Relaxed structures: R-3m RbLuO2(10-14) on R-3m RbTbS2(10-14)

3 cells of RbLuO2(10-14) on 2 of RbTbS2(10-14), with [12-3-1] along [1-210]; the film is strained by −1.5% and −3.0% in the plane and +1.5% along its normal. The learned potential PET-MAD placed the film on the substrate, for up to three pairs of terminations. DFT then relaxed up to 6 Å on each side of the interface, with the rest of the substrate held and the rest of the film rigid, and the same atoms of each slab alone.

The interface (24 Lu, 48 O, 38 Rb, 28 S and 14 Tb atoms), relaxed in r2SCAN+rVV10:
152
Lattice="-8.1239 0 0 -4.062 -8.9391 0 0 0 53.76" pbc="T T F"
S -10.153 -8.447 7.048
S -6.091 -8.447 7.048
Rb -8.118 -2.194 7.008
Rb -4.057 -2.194 7.008
Tb -8.125 -6.726 7.481
Tb -4.063 -6.726 7.481
S -10.154 -4.816 7.472
S -6.092 -4.816 7.472
S -8.124 -6.626 10.118
S -4.062 -6.626 10.118
Tb -10.156 -4.719 10.229
Tb -6.094 -4.719 10.229
Rb -6.091 -0.325 10.222
Rb -2.029 -0.325 10.222
S -8.124 -2.883 10.444
S -4.062 -2.883 10.444
S -10.155 -4.787 13.008
S -6.093 -4.787 13.008
Rb -8.124 -7.383 13.231
Rb -4.062 -7.383 13.231
Tb -8.124 -2.913 13.231
Tb -4.062 -2.913 13.231
S -6.093 -1.04 13.453
S -2.031 -1.04 13.453
S -8.124 -2.941 16.003
S -4.062 -2.941 16.003
Rb -10.155 -5.537 16.225
Rb -6.093 -5.537 16.225
Tb -6.093 -1.068 16.225
Tb -2.031 -1.068 16.225
S -8.124 -8.133 16.448
S -4.062 -8.133 16.448
S -6.093 -1.096 18.997
S -2.031 -1.096 18.997
Tb -8.124 -8.161 19.22
Tb -4.062 -8.161 19.22
Rb -8.124 -3.692 19.22
Rb -4.062 -3.692 19.22
S -10.155 -6.287 19.442
S -6.093 -6.287 19.442
S -8.128 -8.18 22.008
S -4.064 -8.213 22.01
Tb -10.192 -6.325 22.212
Tb -6.06 -6.325 22.222
Rb -6.035 -1.865 22.173
S -8.145 -4.429 22.273
Rb -2.091 -1.828 22.262
S -4.055 -4.486 22.448
Tb -8.174 -4.318 24.861
S -10.065 -6.261 25.035
S -6.193 -6.291 25.02
Rb -12.019 -8.778 25.201
Rb -8.16 -8.918 25.271
S -6.184 -2.638 25.31
Tb -4.064 -4.487 25.412
S -2.067 -2.56 25.552
O -3.835 -4.851 27.564
Rb -5.501 -7.443 28.039
Rb -8.095 -1.556 28.051
O -10.765 -8.007 28.213
Rb -6.711 -4.437 28.154
Lu -10.097 -5.963 28.382
Lu -3.261 -2.842 28.416
O -5.239 -2.063 28.435
O -8.158 -6.85 28.685
O -9.432 -3.893 28.719
O -2.727 -0.777 28.709
Lu -4.816 -0.016 28.67
O -10.138 -5.926 30.558
O -3.289 -2.945 30.588
O -8.762 -8.89 30.744
Rb -4.756 -5.326 30.813
Rb -11.56 -8.32 30.878
Lu -8.094 -6.79 30.93
Lu -9.436 -3.838 30.895
Lu -2.65 -0.847 30.94
Rb -6.099 -2.369 30.957
O -6.111 -7.692 31.211
O -7.447 -4.741 31.219
O -8.812 -1.754 31.219
O -8.113 -6.833 33.16
O -9.467 -3.853 33.16
O -2.697 -0.874 33.16
Lu -6.095 -7.701 33.448
Lu -7.448 -4.721 33.448
Lu -8.802 -1.742 33.448
Rb -10.833 -6.203 33.454
Rb -4.063 -3.223 33.454
Rb -5.417 -0.243 33.454
O -4.075 -8.559 33.743
O -5.429 -5.58 33.743
O -6.783 -2.6 33.743
O -6.082 -7.727 35.694
O -7.436 -4.747 35.694
O -8.79 -1.767 35.694
Lu -4.063 -8.595 35.981
Rb -8.801 -7.096 35.988
Lu -5.417 -5.615 35.981
Rb -2.031 -4.117 35.988
Lu -6.771 -2.635 35.981
Rb -3.385 -1.137 35.988
O -3.397 -6.473 36.277
O -4.751 -3.494 36.277
O -6.105 -0.514 36.277
O -4.05 -8.62 38.227
O -5.404 -5.641 38.227
O -6.758 -2.661 38.227
Rb -6.77 -7.99 38.522
Lu -3.385 -6.509 38.515
Rb -8.124 -5.01 38.522
Lu -4.739 -3.529 38.515
Rb -1.354 -2.03 38.522
Lu -6.093 -0.549 38.515
O -9.49 -7.367 38.811
O -2.72 -4.387 38.811
O -4.074 -1.408 38.811
O -3.373 -6.535 40.761
O -4.727 -3.555 40.761
O -6.081 -0.575 40.761
Lu -9.478 -7.402 41.049
Lu -2.708 -4.423 41.049
Lu -4.062 -1.443 41.049
Rb -4.738 -8.884 41.056
Rb -6.092 -5.904 41.056
Rb -7.446 -2.924 41.056
O -7.458 -8.261 41.345
O -8.812 -5.281 41.345
O -2.042 -2.301 41.345
O -9.484 -7.394 43.293
O -2.714 -4.414 43.293
O -4.068 -1.434 43.293
Lu -7.507 -8.299 43.616
Lu -8.861 -5.319 43.616
Lu -2.091 -2.339 43.616
Rb -4.014 -6.77 43.666
Rb -5.368 -3.79 43.666
Rb -6.722 -0.81 43.666
O -6.811 -6.191 43.855
O -8.165 -3.211 43.855
O -1.395 -0.232 43.855
O -7.451 -8.276 45.862
O -8.805 -5.296 45.862
O -2.035 -2.317 45.862
Lu -6.721 -6.15 45.984
Lu -8.075 -3.171 45.984
Lu -1.306 -0.191 45.984
O -4.804 -7.081 46.317
O -6.158 -4.101 46.317
O -7.512 -1.121 46.317
Rb -10.143 -7.657 46.711
Rb -3.373 -4.678 46.711
Rb -4.727 -1.698 46.711

The strained slab of R-3m RbLuO2(10-14) alone (24 Lu, 48 O and 24 Rb atoms), relaxed in r2SCAN+rVV10:
96
Lattice="-8.1239 0 0 -4.062 -8.9391 0 0 0 32" pbc="T T F"
Rb -5.447 -7.446 6.66
Rb -6.801 -4.466 6.66
Rb -8.155 -1.487 6.66
O -10.763 -8.016 6.982
O -3.993 -5.037 6.982
O -5.347 -2.057 6.982
Lu -10.204 -5.966 7.31
Lu -3.434 -2.987 7.31
Lu -4.788 -0.007 7.31
O -8.153 -6.838 7.415
O -9.507 -3.858 7.415
O -2.737 -0.879 7.415
O -8.755 -8.906 9.409
O -10.109 -5.926 9.409
O -3.339 -2.946 9.409
Rb -11.558 -8.329 9.63
Rb -4.788 -5.35 9.63
Rb -6.142 -2.37 9.63
Lu -8.073 -6.805 9.663
Lu -9.428 -3.825 9.663
Lu -2.658 -0.845 9.663
O -6.113 -7.716 9.962
O -7.467 -4.736 9.962
O -8.821 -1.757 9.962
O -8.118 -6.838 11.904
O -9.472 -3.858 11.904
O -2.702 -0.878 11.904
Lu -6.099 -7.706 12.192
Rb -10.837 -6.207 12.198
Lu -7.453 -4.726 12.192
Rb -4.067 -3.227 12.198
Lu -8.807 -1.746 12.192
Rb -5.421 -0.248 12.198
O -4.079 -8.564 12.488
O -5.433 -5.584 12.488
O -6.787 -2.604 12.488
O -6.086 -7.731 14.438
O -7.44 -4.752 14.438
O -8.794 -1.772 14.438
Lu -4.067 -8.599 14.726
Rb -8.806 -7.101 14.732
Lu -5.421 -5.62 14.726
Rb -2.036 -4.121 14.732
Lu -6.775 -2.64 14.726
Rb -3.39 -1.141 14.732
O -3.402 -6.478 15.022
O -4.756 -3.498 15.022
O -6.11 -0.518 15.022
O -4.055 -8.625 16.972
O -5.409 -5.645 16.972
O -6.763 -2.666 16.972
Rb -6.774 -7.995 17.266
Lu -3.39 -6.513 17.26
Rb -8.128 -5.015 17.266
Lu -4.744 -3.534 17.26
Rb -1.358 -2.035 17.266
Lu -6.098 -0.554 17.26
O -9.494 -7.372 17.555
O -2.724 -4.392 17.555
O -4.078 -1.412 17.555
O -3.377 -6.539 19.506
O -4.731 -3.559 19.506
O -6.085 -0.58 19.506
Rb -4.743 -8.888 19.8
Lu -9.482 -7.407 19.793
Rb -6.097 -5.908 19.8
Lu -2.712 -4.427 19.793
Rb -7.451 -2.929 19.8
Lu -4.066 -1.448 19.793
O -7.463 -8.265 20.089
O -8.817 -5.286 20.089
O -2.047 -2.306 20.089
O -9.489 -7.398 22.037
O -2.719 -4.418 22.037
O -4.073 -1.439 22.037
Lu -7.511 -8.303 22.36
Rb -4.019 -6.774 22.41
Lu -8.865 -5.324 22.36
Rb -5.373 -3.795 22.41
Lu -2.095 -2.344 22.36
Rb -6.726 -0.815 22.41
O -6.816 -6.196 22.599
O -8.17 -3.216 22.599
O -1.4 -0.236 22.599
O -7.456 -8.281 24.607
O -8.81 -5.301 24.607
O -2.04 -2.321 24.607
Lu -6.726 -6.155 24.729
Lu -8.08 -3.175 24.729
Lu -1.31 -0.195 24.729
O -4.809 -7.085 25.061
O -6.162 -4.106 25.061
O -7.516 -1.126 25.061
Rb -10.147 -7.662 25.455
Rb -3.378 -4.682 25.455
Rb -4.732 -1.702 25.455
